Relaxed crystal structures

MgB2O4 (P21/c), relaxed in r2SCAN:
{"group": "P2_1/c", "cell": {"a": 5.548, "b": 4.314, "c": 5.796, "beta": 113.74}, "sites": [["Mg", "2a", 0, 0, 0], ["B", "4e", 0.378, 0.4705, 0.2432], ["O", "4e", 0.3962, 0.7938, 0.2199], ["O", "4e", 0.1609, 0.3514, 0.2483]]}

MgB2O4 (C2), relaxed in r2SCAN:
{"group": "C2", "cell": {"a": 5.474, "b": 4.294, "c": 5.795, "beta": 97.99}, "sites": [["Mg", "2a", 0, 0, 0], ["B", "4c", 0.2405, 0.4194, 0.3837], ["O", "4c", 0.2451, 0.742, 0.4145], ["O", "4c", 0.2365, 0.3107, 0.1674]]}
